Relaxed structures: amorphous SiO2/HfO2 with an oxide layer of 50% Pa and 50% Ti

Each slab has the added oxide between SiO2 below and HfO2 above. Learned potentials melted, quenched and relaxed it. DFT then relaxed only its middle, for up to 12 steps.

A slab (Hf24O114Pa4Si24Ti4), relaxed in r2SCAN:
170
Lattice="10.5 0 0 0 10.5 0 0 0 29" pbc="T T F"
O 3.506 0.895 5.025
O 6.03 0.002 5.152
O 0.724 1.404 5.175
O 8.492 1.073 5.253
O 3.828 8.836 5.464
Si 4.524 10.298 5.688
Si 2.151 1.126 5.908
Si 9.848 1.529 6.032
O 1.508 7.546 6.025
Si 7.138 0.727 6.098
O 4.62 3.964 6.137
O 7.426 4.479 6.081
O 1.972 4.996 6.234
O 9.909 5.659 6.315
O 9.697 3.078 6.439
Si 2.565 8.672 6.508
O 1.912 10.171 6.63
O 6.497 2.115 6.668
Si 6.124 3.7 6.74
Si 0.924 6.165 6.699
O 2.488 2.455 6.804
Si 3.104 3.962 6.804
Si 8.919 4.444 6.787
O 4.598 0.019 7.326
O 9.974 0.565 7.345
O 7.571 10.186 7.281
O 3.237 8.404 7.982
Si 8.942 10.105 8.163
O 6.092 4.233 8.283
O 3.309 4.565 8.269
O 0.801 6.593 8.268
O 8.658 4.427 8.405
O 9.435 8.549 8.398
Si 4.135 9.627 8.611
Si 10.453 7.604 9.237
Si 7.347 4.208 9.334
O 5.298 8.858 9.47
O 3.419 0.14 9.683
O 8.605 0.113 9.651
Si 3.134 4.426 9.834
O 0.987 8.517 10.094
O 7.502 2.856 10.237
O 1.66 3.867 10.192
O 4.293 3.365 10.26
O 7.345 5.419 10.406
O 9.465 7 10.355
O 3.353 5.832 10.609
O 9.768 4.61 11.06
Si 5.577 8.631 11.068
Si 8.363 10.056 11.141
Si 8.728 5.832 11.186
Si 3.379 0.216 11.322
O 7.167 8.981 11.287
Si 0.598 3.789 11.403
O 5.326 7.126 11.642
Si 0.824 9.053 11.62
O 0.183 2.238 11.652
Si 7.46 2.428 11.81
Si 4.51 2.997 11.818
O 4.574 9.7 11.819
O 9.811 9.708 11.814
O 1.91 10.249 11.83
O 7.969 0.869 12.008
O 3.537 1.69 12.009
Si 4.13 6.037 12.031
O 5.932 2.432 12.247
O 4.385 4.463 12.542
O 8.342 6.25 12.684
O 1.228 4.377 12.787
O 1.065 7.996 12.767
O 8.402 3.083 12.931
O 3.355 6.689 13.244
Pa 9.936 1.586 13.505
O 1.483 2.057 14.124
Ti 7.516 6.361 14.326
Hf 2.084 7.618 14.434
Ti 1.277 4.034 14.58
O 9.583 0.083 14.716
O 6.056 5.418 14.683
O 7.151 8.102 14.737
O 4.714 1.704 15.088
O 10.134 3.414 15.182
O 1.087 5.901 15.176
O 3.016 9.309 15.214
O 0.326 8.298 15.403
O 2.821 3.779 15.559
O 8.718 5.987 15.649
O 6.422 10.445 15.619
Pa 2.939 1.252 15.679
O 3.614 6.799 16.021
Si 7.041 9.037 16.041
O 7.028 2.775 16.135
Pa 4.697 4.813 16.306
Ti 10.283 6.677 16.303
O 1.3 0.637 16.519
Hf 10.152 9.893 16.626
Ti 5.997 1.427 16.679
Hf 4.033 8.575 16.837
O 9.25 1.41 16.966
O 8.313 9.085 17.026
Pa 8.94 3.313 17.109
O 6.001 8.347 17.159
O 4.504 2.761 17.444
O 4.04 0.093 17.476
O 6.205 5.246 17.524
O 10.313 5.322 17.622
O 0.078 7.99 17.721
O 6.786 0.561 18.185
O 3.568 5.135 18.289
O 0.039 10.337 18.631
O 0.083 3.068 18.685
O 3.472 8.263 18.69
O 7.375 3.253 18.791
O 8.069 6.836 18.91
Hf 7.018 8.456 19.108
Hf 3.749 3.17 19.32
O 2.417 1.597 19.422
Hf 0.295 5.005 19.548
Hf 7.003 5.27 19.502
Hf 0.223 8.515 19.59
Hf 3.711 10.441 19.556
Hf 3.595 6.471 19.738
O 1.425 6.782 19.749
O 5.615 6.941 19.701
Hf 0.304 1.38 19.785
Hf 7.038 1.554 19.855
O 4.956 1.666 19.932
O 8.797 9.056 20.15
O 5.498 9.562 20.148
O 2.047 4.186 20.19
O 5.222 4.339 20.204
O 8.935 4.657 20.207
O 1.873 9.58 20.225
O 8.945 1.609 20.291
O 0.142 0.342 21.785
O 3.637 0.34 21.789
O 7.141 0.341 21.79
O 0.144 5.591 21.781
O 3.629 5.592 21.781
O 7.133 5.591 21.777
O 0.143 3.065 21.983
O 3.64 3.064 21.982
O 7.145 3.066 21.979
O 0.137 8.316 21.976
O 3.636 8.316 21.982
O 7.138 8.315 21.973
Hf 1.891 4.182 22.269
Hf 5.39 4.181 22.263
Hf 8.894 4.18 22.266
Hf 1.887 9.433 22.27
Hf 5.388 9.433 22.273
Hf 8.889 9.433 22.269
Hf 0.143 1.594 23.373
Hf 3.642 1.595 23.372
Hf 7.143 1.598 23.372
Hf 0.137 6.847 23.366
Hf 3.634 6.843 23.366
Hf 7.136 6.845 23.362
O 1.889 0.302 23.744
O 5.391 0.303 23.746
O 8.896 0.302 23.742
O 1.887 5.553 23.743
O 5.384 5.552 23.732
O 8.887 5.555 23.733
O 1.893 2.745 23.799
O 5.394 2.745 23.792
O 8.892 2.745 23.799
O 1.883 7.995 23.796
O 5.388 7.992 23.794
O 8.884 7.995 23.793

A slab (Hf24O114Pa4Si24Ti4), relaxed in r2SCAN:
170
Lattice="10.5 0 0 0 10.5 0 0 0 29" pbc="T T F"
O 4.682 3.587 5.117
O 3.889 1.062 5.202
O 7.399 4.626 5.229
O 5.248 6.187 5.195
O 4.439 8.883 5.292
O 0.279 1.008 5.634
O 2.062 2.992 5.554
Si 5.783 4.693 5.613
Si 3.622 2.554 5.841
O 9.86 3.636 5.806
O 8.658 9.953 5.89
O 9.553 6.292 5.964
Si 5.192 7.603 5.99
Si 4.602 10.347 5.999
Si 0.587 2.57 6.126
Si 8.778 4.847 6.13
O 6.201 0.14 6.167
O 6.732 8.081 6.267
O 0.325 8.695 6.401
Si 10.162 10.208 6.431
Si 7.301 9.563 6.669
Si 10.303 7.266 7.055
O 5.727 4.439 7.205
O 4.367 7.405 7.36
O 3.867 2.398 7.46
O 4.069 10.345 7.544
O 0.714 2.523 7.742
O 8.222 4.952 7.677
O 1.017 6.368 7.671
O 10.142 0.188 7.986
O 9.318 7.638 8.299
O 7.586 9.566 8.272
Si 6.739 4.906 8.363
Si 4.22 1.172 8.486
Si 10.347 1.604 8.753
Si 4.479 6.776 8.833
O 5.829 1.411 8.93
O 8.714 2.043 8.887
O 5.86 6.003 9.08
O 3.119 5.96 9.16
Si 1.633 6.648 9.203
Si 8.411 8.572 9.243
Si 7.198 2.153 9.518
O 6.829 3.743 9.511
O 3.197 1.118 9.676
O 1.863 8.189 9.714
O 4.732 7.984 9.937
O 7.354 7.681 10.056
O 0.469 1.358 10.194
O 9.255 9.396 10.336
O 0.651 6.156 10.407
O 0.902 3.779 10.927
Si 6.03 8.068 10.915
O 7.31 1.745 11.104
Si 3.311 0.83 11.263
Si 2.075 8.502 11.331
Si 0.842 2.273 11.476
O 6.333 9.55 11.541
O 3.002 9.804 11.53
Si 0.371 5.129 11.617
O 4.766 1.282 11.743
Si 9.571 9.077 11.907
O 2.339 1.903 11.961
O 9.289 5.048 11.954
O 0.648 8.832 12.04
O 2.836 7.315 12.109
Ti 7.26 0.38 12.336
O 5.876 7.156 12.255
O 8.694 7.847 12.431
O 10.338 2.118 12.682
Pa 5.396 3.056 12.717
O 8.996 10.381 12.736
O 4.323 4.773 12.789
O 7.291 3.782 13.111
O 1.1 5.343 13.093
Si 8.573 4.699 13.378
Ti 7.268 7.47 13.566
O 6.473 1.22 13.73
Pa 3.787 6.581 13.914
O 1.726 0.274 14.075
O 8.071 5.983 14.189
O 9.664 3.977 14.344
O 4.522 2.656 14.581
Si 0.628 4.701 14.559
O 7.43 8.92 14.643
Pa 0.165 1.401 14.73
O 1.578 3.414 14.877
O 5.737 7.122 14.912
O 2.678 7.984 14.885
Ti 5.405 1.056 15.507
O 4.393 10.099 15.492
O 3.527 5.331 15.616
O 0.486 5.825 15.658
Hf 2.312 9.77 15.69
O 0.254 10.127 16.067
Hf 3.243 3.319 16.155
O 6.909 0.537 16.36
O 2.355 1.372 16.452
O 9.993 2.014 16.491
Pa 6.655 8.311 16.544
O 8.493 7.368 16.793
O 4.677 1.982 16.982
Hf 10.081 6.286 17.391
O 4.814 7.578 17.515
O 2.227 4.219 17.68
O 9.011 4.734 17.804
O 2.028 9.67 17.834
Hf 10.444 0.593 17.936
O 4.926 4.585 17.882
O 1.622 6.909 17.905
O 8.63 9.889 17.919
Hf 3.462 6.048 18.049
O 5.239 10.206 18.191
Hf 3.398 0.859 18.336
Hf 7.128 0.817 18.371
O 1.407 1.643 18.904
O 8.967 1.775 18.861
O 6.899 7.871 18.906
O 6.605 2.597 19.033
O 10.136 7.396 19.21
Hf 8.557 3.703 19.398
Hf 1.604 8.416 19.394
O 3.777 2.434 19.48
Hf 1.837 3.484 19.517
Ti 5.255 3.817 19.467
Hf 5.057 8.67 19.476
Hf 8.653 8.685 19.523
O 3.428 7.462 19.624
O 0 9.89 19.82
O 0.012 4.376 19.932
O 3.424 4.899 19.925
O 6.887 4.826 19.995
O 3.409 10.017 19.965
O 7.027 10.135 20.023
O 1.702 3.579 21.598
O 5.2 3.579 21.597
O 8.696 3.581 21.6
O 1.711 8.829 21.594
O 5.212 8.829 21.599
O 8.707 8.831 21.595
O 1.704 0.858 21.788
O 5.205 0.857 21.795
O 8.704 0.861 21.791
O 1.705 6.108 21.792
O 5.207 6.108 21.794
O 8.706 6.108 21.793
Hf 3.455 4.995 22.079
Hf 6.954 4.993 22.082
Hf 10.454 4.995 22.081
Hf 3.454 10.244 22.078
Hf 6.955 10.244 22.081
Hf 10.454 10.246 22.074
Hf 1.702 2.33 23.181
Hf 5.201 2.332 23.183
Hf 8.701 2.331 23.185
Hf 1.708 7.582 23.18
Hf 5.209 7.582 23.184
Hf 8.708 7.582 23.181
O 10.457 8.877 23.547
O 3.449 1.187 23.604
O 6.953 1.184 23.609
O 10.454 1.183 23.605
O 3.45 3.629 23.555
O 6.945 3.626 23.558
O 10.447 3.626 23.554
O 3.457 6.438 23.604
O 6.959 6.434 23.609
O 10.458 6.436 23.608
O 3.459 8.88 23.555
O 6.96 8.878 23.557

A slab (Hf24O114Pa4Si24Ti4), relaxed in r2SCAN:
170
Lattice="10.5 0 0 0 10.5 0 0 0 29" pbc="T T F"
O 6.951 3.549 5.103
O 6.337 0.711 5.173
O 8.089 6.135 5.429
O 4.456 2.57 5.474
O 9.718 8.455 5.486
Si 6.037 2.273 5.614
O 1.895 8.942 5.637
O 7.079 8.586 5.655
O 0.237 0.528 5.78
Si 8.378 7.651 6.021
O 2.039 2.406 6.11
Si 7.242 4.876 6.075
Si 0.393 9.435 6.079
O 4.548 9.423 6.144
Si 6.135 9.835 6.094
O 3.613 6.975 6.165
O 5.799 5.492 6.469
Si 3.227 8.515 6.492
O 9.952 2.892 6.601
Si 0.662 1.818 6.686
Si 3.451 2.865 6.729
O 3.433 4.455 7.011
Si 4.321 5.8 7.035
O 6.229 2.314 7.212
O 10.435 5.441 7.263
O 8.01 4.345 7.42
O 8.595 7.397 7.608
O 6.647 10.227 7.592
O 0.296 9.447 7.692
Si 8.977 3.139 7.884
O 3.767 2.085 8.147
O 2.76 8.645 8.066
Si 6.831 1.205 8.213
O 0.946 1.65 8.297
O 8.358 1.677 8.315
Si 9.797 6.459 8.255
O 4.397 6.359 8.531
Si 1.286 8.733 8.754
O 0.512 7.299 8.93
O 9.852 3.485 9.213
O 5.908 1.287 9.573
Si 4.309 1.679 9.621
Si 0.483 2.432 9.645
O 8.944 5.966 9.57
O 6.24 5.58 10.133
Si 4.715 6.115 10.053
O 3.33 0.582 10.273
O 1.518 9.29 10.263
O 1.723 3.184 10.421
O 10.242 1.385 10.644
Si 7.778 5.853 10.595
O 4.328 2.824 10.804
O 3.563 5.192 10.754
O 4.633 7.562 10.76
Si 3.025 3.741 11.21
O 8.084 4.312 11.24
Si 2.439 10.161 11.262
O 7.824 7.104 11.631
Si 10.25 0.584 12.044
O 9.447 9.674 12.019
O 3.546 9.407 12.209
O 1.371 0.359 12.304
Si 4.239 7.951 12.254
Pa 7.195 3.173 12.566
O 2.761 3.636 12.83
Ti 8.873 8.097 12.829
O 6.154 4.973 12.88
O 3.138 6.918 12.865
O 9.389 1.573 13.096
O 10.125 6.965 13.077
O 5.601 7.698 13.171
O 8.816 4.084 13.802
Si 6.268 6.321 13.77
O 6.121 2.198 13.954
Si 1.97 3.71 14.258
O 1.122 5.114 14.277
O 7.777 6.665 14.266
O 0.988 2.502 14.634
Ti 9.617 2.664 14.672
O 9.277 9.025 14.678
Hf 9.734 5.933 14.839
Pa 2.849 6.66 14.886
O 5.282 5.852 15.052
O 3.946 8.405 15.116
O 0.88 7.461 15.364
O 3.002 4.022 15.516
O 8.265 2.111 15.743
Hf 6.004 1.791 15.976
Ti 10.313 8.829 16.036
O 6.838 0 16.134
O 4.346 0.392 16.101
O 6.671 4.024 16.149
O 9.737 4.242 16.133
Hf 5.392 9.069 16.291
O 1.118 10.304 16.26
Si 6.066 5.518 16.552
O 9.263 6.996 16.553
O 6.363 7.19 16.691
O 3.117 6.542 16.918
Hf 8.378 3.54 17.399
O 4.345 2.376 17.548
Pa 2.66 0.235 17.55
O 4.919 5.149 17.675
Pa 2.957 3.98 17.791
O 9.291 9.241 17.79
O 4.069 8.873 17.851
O 9.385 1.785 18.002
O 6.797 2.005 17.998
O 1.652 2.172 17.996
O 7.332 5.431 18.03
Hf 8.002 7.438 18.043
O 1.513 8.755 18.137
O 6.693 9.115 18.21
O 1.537 5.619 18.312
Hf 8.011 0.32 18.417
Ti 2.633 7.306 18.547
O 9.45 3.992 19.127
O 4.159 0.373 19.368
Hf 0.199 2.027 19.523
Hf 5.329 2.123 19.509
O 9.444 7.19 19.479
Hf 5.664 5.444 19.586
O 4.13 7.144 19.637
Hf 0.07 9.041 19.588
Hf 5.244 9.049 19.608
O 4.101 3.849 19.658
Hf 0.112 5.476 19.676
O 9.331 0.173 19.922
O 1.363 0.271 19.865
O 6.619 0.339 20.043
O 6.667 7.251 19.984
O 1.31 3.725 20.106
O 6.629 3.735 20.087
O 1.418 7.318 20.129
O 0.229 2.017 21.699
O 5.477 2.018 21.706
O 0.229 5.518 21.7
O 5.478 5.517 21.706
O 0.229 9.017 21.701
O 5.479 9.016 21.705
O 2.756 2.012 21.901
O 8.004 2.012 21.901
O 2.756 5.513 21.899
O 8.005 5.513 21.9
O 2.757 9.012 21.897
O 8.007 9.011 21.901
Hf 1.644 0.262 22.184
Hf 6.893 0.261 22.19
Hf 1.644 3.762 22.184
Hf 6.892 3.763 22.189
Hf 1.643 7.262 22.183
Hf 6.893 7.262 22.189
Hf 4.229 2.011 23.29
Hf 9.481 2.012 23.285
Hf 4.228 5.512 23.29
Hf 9.48 5.512 23.286
Hf 4.229 9.011 23.288
Hf 9.481 9.01 23.287
O 0.276 0.266 23.657
O 3.084 0.262 23.712
O 5.524 0.264 23.662
O 8.336 0.262 23.713
O 0.276 3.764 23.656
O 3.083 3.763 23.712
O 5.525 3.764 23.664
O 8.336 3.763 23.712
O 0.277 7.265 23.658
O 3.083 7.262 23.711
O 5.524 7.265 23.663
O 8.335 7.261 23.714

A slab (Hf24O114Pa4Si24Ti4), relaxed in r2SCAN:
170
Lattice="10.5 0 0 0 10.5 0 0 0 29" pbc="T T F"
O 7.549 8.555 5.096
O 10.416 8.448 5.232
O 9.002 6.321 5.277
O 5.518 10.246 5.44
O 6.22 2.295 5.627
Si 8.935 7.883 5.637
O 3.552 1.296 5.737
O 8.865 1.651 5.82
O 2.268 9.375 5.849
O 2.024 6.709 5.889
O 0.997 1.225 5.965
O 0.493 4.634 6.035
Si 5.123 1.172 6.117
O 8.237 4.099 6.087
Si 1.264 8.144 6.136
Si 6.49 9.203 6.174
Si 7.66 2.62 6.339
Si 9.44 5.14 6.305
Si 2.34 0.419 6.371
Si 10.136 1.412 6.79
Si 1.809 5.321 6.756
O 5.609 8.139 7.03
O 3.163 4.462 7.058
O 8.773 8.165 7.245
O 7.305 10.165 7.223
O 9.89 0.076 7.669
O 0.75 8.021 7.685
O 5.156 1.197 7.755
O 10.246 2.674 7.819
O 9.471 5.821 7.783
O 7.465 2.416 7.943
Si 8.641 9.618 7.947
O 2.434 0.303 7.981
O 1.423 5.681 8.309
Si 4.047 4.688 8.45
O 5.323 3.706 8.455
O 4.529 6.225 8.461
Si 0.167 6.698 8.481
Si 5.025 7.752 8.506
Si 6.013 2.256 8.652
O 3.753 8.69 8.922
Si 2.917 10.032 9.331
Si 10.039 2.7 9.449
O 8.611 9.131 9.485
O 6.19 7.987 9.61
O 3.146 4.323 9.713
O 9.018 1.54 9.992
O 1.058 2.536 10.034
O 9.517 4.137 9.971
O 10.297 6.711 10.061
O 3.764 0.648 10.189
O 6.422 2.124 10.209
Si 7.325 8.801 10.415
O 1.728 9.567 10.366
Si 2.065 3.652 10.684
Si 7.646 1.242 10.841
O 6.893 10.301 10.789
Si 10.145 5.312 10.928
O 1.14 4.794 11.365
Si 3.568 1.315 11.664
O 3.013 2.837 11.706
O 7.646 8.007 11.776
Si 1.553 9.737 11.987
O 9.195 5.471 12.198
O 8.131 1.372 12.393
O 0.052 10.249 12.408
O 2.505 0.444 12.486
O 4.967 1.343 12.456
O 6.661 3.865 12.721
O 2.128 8.471 12.837
Si 7.879 8.156 13.367
Ti 5.556 2.718 13.49
Hf 8.099 4.817 13.719
O 9.42 8.325 13.799
Pa 9.261 0.422 13.916
O 7.196 9.57 13.929
O 7.277 6.836 14.127
O 4.239 3.661 14.326
Ti 2.948 7.933 14.402
O 8.886 3.051 14.488
O 2.478 6.228 14.47
O 4.784 8.124 14.745
O 6.36 1.667 14.785
O 0.517 1.029 14.936
O 1.544 3.676 14.946
O 9.665 5.506 14.998
O 3.731 0.016 15.181
Ti 3.11 4.627 15.289
Hf 5.664 10.112 15.332
O 6.876 4.66 15.468
O 1.696 8.634 15.69
O 9.246 9.433 15.899
Hf 1.971 0.119 16.035
Hf 6.19 6.762 15.98
Pa 10.045 7.31 16.013
Pa 10.364 3.57 16.059
O 4.388 5.872 16.122
O 8.704 1.317 16.306
Hf 7.114 2.844 16.377
O 6.34 8.748 16.685
Si 9.319 0.038 17.048
O 8.177 6.768 17
O 6.108 0.72 17.102
O 0.61 5.579 17.082
O 3.031 4.006 17.159
O 8.748 3.631 17.478
O 0.353 0.133 17.558
O 2.763 0.794 17.722
O 5.795 3.427 17.656
O 0.673 2.854 17.971
Hf 4.073 5.578 18.118
O 5.905 6.411 18.06
O 10.414 7.766 18.07
O 8.647 10.029 18.434
O 2.562 6.686 18.649
Pa 6.435 9.931 18.74
Hf 2.596 2.876 18.844
Ti 0.794 6.295 18.775
O 4.538 9.163 18.916
Hf 7.687 6.382 19.052
O 9.511 5.491 19.38
Hf 10.012 3.477 19.531
Hf 3.1 10.339 19.498
O 4.117 1.659 19.645
Hf 5.714 3.021 19.581
O 4.015 4.219 19.556
Hf 10.417 10.454 19.622
O 9.448 1.619 19.848
O 1.368 4.454 19.788
O 1.574 9.076 19.838
O 6.768 1.332 19.927
O 7.242 8.201 19.863
O 1.55 1.302 19.996
O 6.941 4.728 19.964
O 0.267 3.156 21.621
O 5.515 3.153 21.631
O 0.267 6.649 21.62
O 5.516 6.65 21.63
O 0.27 10.148 21.62
O 5.52 10.15 21.629
O 2.795 3.145 21.823
O 8.042 3.149 21.826
O 2.795 6.644 21.825
O 8.044 6.647 21.826
O 2.797 10.145 21.82
O 8.044 10.147 21.821
Hf 1.685 1.394 22.105
Hf 6.932 1.397 22.114
Hf 1.681 4.895 22.108
Hf 6.93 4.899 22.116
Hf 1.684 8.394 22.105
Hf 6.933 8.398 22.114
Hf 4.265 3.144 23.215
Hf 9.519 3.148 23.208
Hf 4.267 6.644 23.215
Hf 9.521 6.646 23.209
Hf 4.267 10.144 23.212
Hf 9.521 10.146 23.206
O 0.314 1.4 23.575
O 3.12 1.393 23.636
O 5.563 1.398 23.586
O 8.375 1.397 23.636
O 0.313 4.9 23.582
O 3.119 4.892 23.638
O 5.56 4.899 23.589
O 8.373 4.897 23.639
O 0.315 8.396 23.577
O 3.12 8.396 23.636
O 5.562 8.397 23.586
O 8.374 8.399 23.637

A slab (Hf24O114Pa4Si24Ti4), relaxed in r2SCAN:
170
Lattice="10.5 0 0 0 10.5 0 0 0 29" pbc="T T F"
O 6.747 2.186 5.247
O 5.884 4.93 5.161
O 7.482 9.965 5.313
O 4.007 6.961 5.446
O 6.456 7.503 5.459
O 4.28 2.982 5.61
O 2.395 1.121 5.729
O 2.08 8.963 5.654
Si 5.82 3.424 5.817
O 1.711 3.65 5.813
O 1.597 6.34 5.783
Si 5.43 6.338 5.889
Si 7.099 0.85 6.114
Si 2.645 7.499 6.135
Si 7.484 8.54 6.125
Si 2.865 2.581 6.25
O 9.919 5.189 6.233
O 8.898 7.745 6.172
Si 1.023 4.974 6.424
Si 1.762 10.338 6.484
O 0.201 0.15 6.813
O 5.765 0.5 7.013
O 8.332 1.097 7.134
Si 9.241 6.435 7.062
O 6.34 3.605 7.358
O 5.428 6.012 7.504
O 2.886 7.628 7.74
O 7.07 8.876 7.673
O 3.097 2.569 7.849
O 7.943 5.783 7.753
Si 9.657 0.679 7.944
O 2.472 10.2 7.928
O 1.308 4.886 8.026
Si 6.574 5.019 8.141
O 10.321 6.966 8.183
Si 6.027 9.979 8.264
O 10.076 2.051 8.738
Si 3.154 8.936 8.662
O 4.735 9.194 8.792
O 9.352 10.068 9.047
Si 0.41 5.733 9.099
Si 3.117 3.003 9.411
O 6.803 0.044 9.579
O 3.928 4.395 9.747
O 9.896 4.539 9.707
O 6.796 4.605 9.672
Si 0.044 3.038 9.894
O 1.615 3.216 9.956
O 2.469 8.874 10.109
Si 8.214 10.026 10.208
O 1.176 6.391 10.293
O 3.633 1.886 10.51
O 8.296 8.533 10.773
O 10.042 2.47 11.333
Si 4.114 4.967 11.282
O 0.609 10.402 11.349
O 8.575 0.467 11.462
Si 1.851 9.366 11.521
Pa 7.63 4.34 11.643
O 8.491 6.181 11.626
O 3.294 6.311 11.67
O 5.597 5.278 11.811
Si 1.67 6.486 11.827
Si 10.03 0.924 12.005
O 6.667 2.472 11.969
Si 3.293 2.244 12.095
Si 8.007 7.67 12.094
O 3.52 3.841 12.258
O 6.408 7.704 12.336
O 1.372 8.014 12.298
O 2.993 10.16 12.338
O 1.812 2.109 12.674
O 0.993 5.312 12.677
Si 6.06 1.515 13.115
O 4.413 1.652 13.13
O 6.102 10.395 13.05
O 9.053 3.765 13.393
O 8.662 7.943 13.536
Ti 4.353 9.876 13.543
O 10.033 1.021 13.603
O 7.031 4.937 13.837
O 4.07 8.158 13.779
Pa 0.678 3.539 13.913
Pa 5.574 6.653 13.918
O 6.684 1.969 14.557
Ti 7.747 3.49 14.877
O 4.465 5.365 14.879
O 1.555 4.666 15.299
O 6.495 8.435 15.252
O 4.316 10.499 15.309
O 1.381 2.042 15.418
Ti 8.663 8.019 15.41
O 10.45 7.689 15.548
Hf 10.296 0.686 15.644
O 9.298 2.649 15.686
O 8.642 9.852 15.873
O 1.528 10.07 15.87
O 2.874 7.087 16.315
Ti 1.49 8.224 16.327
Hf 2.987 1.234 16.391
O 3.923 3.024 16.362
Hf 3.169 5.094 16.438
Pa 6.363 10.181 16.447
O 7.192 4.065 16.487
O 8.08 6.873 16.722
O 7.135 1.52 17.382
O 10.014 1.076 17.601
O 4.693 0.953 17.72
Hf 8.8 2.773 17.788
Hf 5.58 3.012 17.753
O 9.652 4.609 17.826
O 4.733 4.921 17.894
O 6.112 8.857 17.931
O 1.099 8.383 18.038
O 2.167 1.237 18.21
O 2.083 4.817 18.182
Hf 7.96 5.736 18.362
O 7.287 3.795 18.913
Hf 0.418 0.924 19.469
O 4.579 2.891 19.528
Hf 0.464 4.67 19.476
O 9.565 6.399 19.492
Hf 3.701 0.965 19.627
O 9.944 2.764 19.552
Hf 3.571 4.759 19.613
Hf 0.209 8.01 19.715
Hf 5.409 8.037 19.682
O 9.82 9.82 19.769
O 4.134 6.64 19.864
O 7.006 6.764 19.872
O 4.739 9.906 19.998
O 2.014 3.304 20.173
O 1.57 6.398 20.158
O 2.014 10.28 20.17
O 0.587 1.311 21.723
O 5.839 1.309 21.725
O 0.584 4.799 21.734
O 5.834 4.798 21.727
O 0.586 8.297 21.723
O 5.837 8.299 21.721
O 3.112 1.302 21.914
O 8.362 1.305 21.922
O 3.108 4.798 21.927
O 8.359 4.802 21.93
O 3.108 8.296 21.912
O 8.359 8.303 21.919
Hf 1.992 3.049 22.213
Hf 7.244 3.053 22.215
Hf 1.991 6.546 22.212
Hf 7.244 6.551 22.21
Hf 1.996 10.049 22.2
Hf 7.247 10.053 22.209
Hf 4.578 1.298 23.305
Hf 9.831 1.303 23.308
Hf 4.579 4.797 23.31
Hf 9.828 4.801 23.317
Hf 4.577 8.296 23.3
Hf 9.828 8.302 23.305
O 0.62 3.048 23.687
O 3.428 3.045 23.739
O 5.868 3.051 23.684
O 8.68 3.051 23.744
O 0.618 6.553 23.684
O 3.429 6.552 23.736
O 5.867 6.55 23.677
O 8.678 6.557 23.738
O 3.429 10.047 23.726
O 5.867 10.05 23.672
O 0.62 10.053 23.668
O 8.681 10.052 23.736
